Relaxed structures from a DFT study of PH3 adsorbed on Mo/Si-terminated tetragonal MoSi2(110)

They can include metastable forms and reference structures, such as a clean host or a free molecule. Learned potentials proposed many of the starting structures, and made any amorphous part.

A slab (H3Mo28PSi56), relaxed in rev-vdW-DF2 with the first 42 atoms held:
88
Lattice="12.0174 0 0 -6.0044 10.4182 0 0 0 22.5" pbc="T T F"
Si 10.746 0.245 6
Mo 8.155 0.744 6
Si 5.564 1.243 6
Si 3.021 1.733 6
Mo 0.43 2.232 6
Si 9.857 2.732 6
Si 7.314 3.222 6
Mo 4.723 3.721 6
Si 2.132 4.22 6
Si -0.411 4.71 6
Mo -3.002 5.209 6
Si 6.424 5.708 6
Si 3.881 6.198 6
Mo 1.29 6.697 6
Si -1.301 7.197 6
Si -3.844 7.686 6
Mo 5.583 8.186 6
Si 2.992 8.685 6
Si 0.449 9.175 6
Mo -2.142 9.674 6
Si -4.733 10.173 6
Mo 0 0 8.274
Si 9.426 0.499 8.274
Si 6.884 0.989 8.274
Mo 4.293 1.488 8.274
Si 1.702 1.988 8.274
Si -0.841 2.477 8.274
Mo 8.585 2.977 8.274
Si 5.994 3.476 8.274
Si 3.451 3.966 8.274
Mo 0.86 4.465 8.274
Si -1.731 4.964 8.274
Si 7.744 5.454 8.274
Mo 5.153 5.953 8.274
Si 2.562 6.452 8.274
Si 0.019 6.942 8.274
Mo -2.572 7.441 8.274
Si 6.854 7.941 8.274
Si 4.312 8.431 8.274
Mo 1.721 8.93 8.274
Si -0.871 9.429 8.274
Si -3.413 9.919 8.274
Mo 8.157 0.754 10.532
Mo 0.433 2.23 10.516
Mo 4.718 3.72 10.516
Mo 9.011 5.194 10.535
Mo 1.289 6.696 10.515
Mo 5.582 8.184 10.513
Mo -2.142 9.672 10.515
Si 10.747 0.244 10.573
Si 5.562 1.242 10.572
Si 3.02 1.73 10.569
Si 9.868 2.726 10.56
Si 7.3 3.221 10.56
Si 2.131 4.22 10.57
Si -0.41 4.708 10.571
Si 6.421 5.707 10.572
Si 3.88 6.198 10.569
Si -1.301 7.195 10.569
Si -3.845 7.685 10.568
Si 2.991 8.684 10.568
Si 0.448 9.173 10.569
Si -4.733 10.17 10.569
Mo 4.29 1.483 12.723
Mo 0.858 4.466 12.725
Mo 5.149 5.955 12.724
Mo -2.575 7.438 12.72
Mo 1.72 8.931 12.721
Mo 6.014 10.412 12.724
Si 9.402 0.487 12.836
Si 6.902 0.972 12.833
Si 1.677 1.99 12.826
Si -0.81 2.47 12.826
Mo 8.584 2.976 12.758
Si 5.96 3.478 12.827
Si 3.473 3.959 12.828
Si -1.747 4.98 12.83
Si 7.762 5.465 12.834
Si 2.536 6.453 12.822
Si 0.047 6.942 12.827
Si 6.828 7.94 12.82
Si 4.335 8.428 12.821
Si -0.901 9.427 12.826
Si -3.389 9.916 12.822
P 8.595 3.034 15.216
H 9.759 3.464 15.92
H 7.665 3.86 15.917
H 8.369 1.846 15.974

A slab (H3Mo28PSi56), relaxed in rev-vdW-DF2 with the first 42 atoms held:
88
Lattice="12.0174 0 0 -6.0044 10.4182 0 0 0 22.5" pbc="T T F"
Si 10.746 0.245 6
Mo 8.155 0.744 6
Si 5.564 1.243 6
Si 3.021 1.733 6
Mo 0.43 2.232 6
Si 9.857 2.732 6
Si 7.314 3.222 6
Mo 4.723 3.721 6
Si 2.132 4.22 6
Si -0.411 4.71 6
Mo -3.002 5.209 6
Si 6.424 5.708 6
Si 3.881 6.198 6
Mo 1.29 6.697 6
Si -1.301 7.197 6
Si -3.844 7.686 6
Mo 5.583 8.186 6
Si 2.992 8.685 6
Si 0.449 9.175 6
Mo -2.142 9.674 6
Si -4.733 10.173 6
Mo 0 0 8.274
Si 9.426 0.499 8.274
Si 6.884 0.989 8.274
Mo 4.293 1.488 8.274
Si 1.702 1.988 8.274
Si -0.841 2.477 8.274
Mo 8.585 2.977 8.274
Si 5.994 3.476 8.274
Si 3.451 3.966 8.274
Mo 0.86 4.465 8.274
Si -1.731 4.964 8.274
Si 7.744 5.454 8.274
Mo 5.153 5.953 8.274
Si 2.562 6.452 8.274
Si 0.019 6.942 8.274
Mo -2.572 7.441 8.274
Si 6.854 7.941 8.274
Si 4.312 8.431 8.274
Mo 1.721 8.93 8.274
Si -0.871 9.429 8.274
Si -3.413 9.919 8.274
Mo 8.156 0.744 10.515
Mo 0.432 2.245 10.534
Mo 4.728 3.72 10.516
Mo 9.011 5.21 10.516
Mo 1.286 6.685 10.534
Mo 5.583 8.186 10.514
Mo -2.142 9.674 10.513
Si 10.747 0.246 10.569
Si 5.565 1.242 10.569
Si 3.024 1.733 10.571
Si 9.855 2.731 10.573
Si 7.313 3.22 10.569
Si 2.146 4.217 10.562
Si -0.422 4.712 10.558
Si 6.424 5.71 10.569
Si 3.884 6.198 10.57
Si -1.302 7.197 10.574
Si -3.844 7.688 10.568
Si 2.993 8.685 10.568
Si 0.45 9.174 10.568
Si -4.732 10.174 10.567
Mo 0.004 0.003 12.721
Mo 4.295 1.483 12.725
Mo 8.585 2.975 12.723
Mo 5.152 5.958 12.724
Mo -2.575 7.443 12.723
Mo 1.722 8.928 12.721
Si 9.399 0.501 12.828
Si 6.91 0.987 12.823
Si 1.685 1.975 12.827
Si -0.819 2.462 12.841
Si 5.969 3.48 12.829
Si 3.482 3.961 12.835
Mo 0.865 4.464 12.759
Si -1.765 4.969 12.817
Si 7.764 5.45 12.825
Si 2.549 6.469 12.823
Si 0.045 6.953 12.845
Si 6.831 7.942 12.821
Si 4.342 8.434 12.826
Si -0.896 9.427 12.822
Si -3.389 9.917 12.819
P 0.843 4.478 15.217
H -0.371 4.769 15.911
H 1.175 3.304 15.957
H 1.67 5.381 15.951

A slab (H3Mo28PSi56), relaxed in rev-vdW-DF2 with the first 42 atoms held:
88
Lattice="12.0174 0 0 -6.0044 10.4182 0 0 0 22.5" pbc="T T F"
Si 10.746 0.245 6
Mo 8.155 0.744 6
Si 5.564 1.243 6
Si 3.021 1.733 6
Mo 0.43 2.232 6
Si 9.857 2.732 6
Si 7.314 3.222 6
Mo 4.723 3.721 6
Si 2.132 4.22 6
Si -0.411 4.71 6
Mo -3.002 5.209 6
Si 6.424 5.708 6
Si 3.881 6.198 6
Mo 1.29 6.697 6
Si -1.301 7.197 6
Si -3.844 7.686 6
Mo 5.583 8.186 6
Si 2.992 8.685 6
Si 0.449 9.175 6
Mo -2.142 9.674 6
Si -4.733 10.173 6
Mo 0 0 8.274
Si 9.426 0.499 8.274
Si 6.884 0.989 8.274
Mo 4.293 1.488 8.274
Si 1.702 1.988 8.274
Si -0.841 2.477 8.274
Mo 8.585 2.977 8.274
Si 5.994 3.476 8.274
Si 3.451 3.966 8.274
Mo 0.86 4.465 8.274
Si -1.731 4.964 8.274
Si 7.744 5.454 8.274
Mo 5.153 5.953 8.274
Si 2.562 6.452 8.274
Si 0.019 6.942 8.274
Mo -2.572 7.441 8.274
Si 6.854 7.941 8.274
Si 4.312 8.431 8.274
Mo 1.721 8.93 8.274
Si -0.871 9.429 8.274
Si -3.413 9.919 8.274
Mo 8.154 0.743 10.514
Mo 0.429 2.232 10.513
Mo 4.723 3.722 10.515
Mo -3 5.224 10.537
Mo 1.295 6.697 10.515
Mo 5.581 8.186 10.517
Mo -2.146 9.659 10.537
Si 10.745 0.247 10.566
Si 5.564 1.244 10.568
Si 3.021 1.733 10.567
Si 9.856 2.732 10.567
Si 7.313 3.221 10.568
Si 2.133 4.218 10.569
Si -0.408 4.71 10.569
Si 6.422 5.707 10.572
Si 3.881 6.196 10.568
Si -1.289 7.194 10.567
Si -3.852 7.687 10.558
Si 2.992 8.686 10.568
Si 0.452 9.175 10.569
Si -4.735 10.174 10.572
Mo 12.013 0 12.72
Mo 4.293 1.491 12.719
Mo 8.587 2.975 12.72
Mo 0.86 4.46 12.723
Mo 5.152 5.953 12.72
Mo 1.72 8.933 12.722
Si 9.406 0.5 12.818
Si 6.913 0.991 12.828
Si 1.677 1.987 12.821
Si -0.82 2.472 12.819
Si 5.967 3.477 12.828
Si 3.475 3.965 12.823
Si -1.746 4.94 12.826
Si 7.763 5.434 12.836
Si 2.541 6.454 12.827
Si 0.057 6.938 12.822
Mo -2.559 7.44 12.774
Si 6.811 7.947 12.821
Si 4.327 8.426 12.822
Si -0.879 9.457 12.826
Si -3.389 9.934 12.838
H -1.878 7.289 14.542
P -3.166 7.568 15.389
H -2.799 6.389 16.118
H -2.309 8.436 16.143
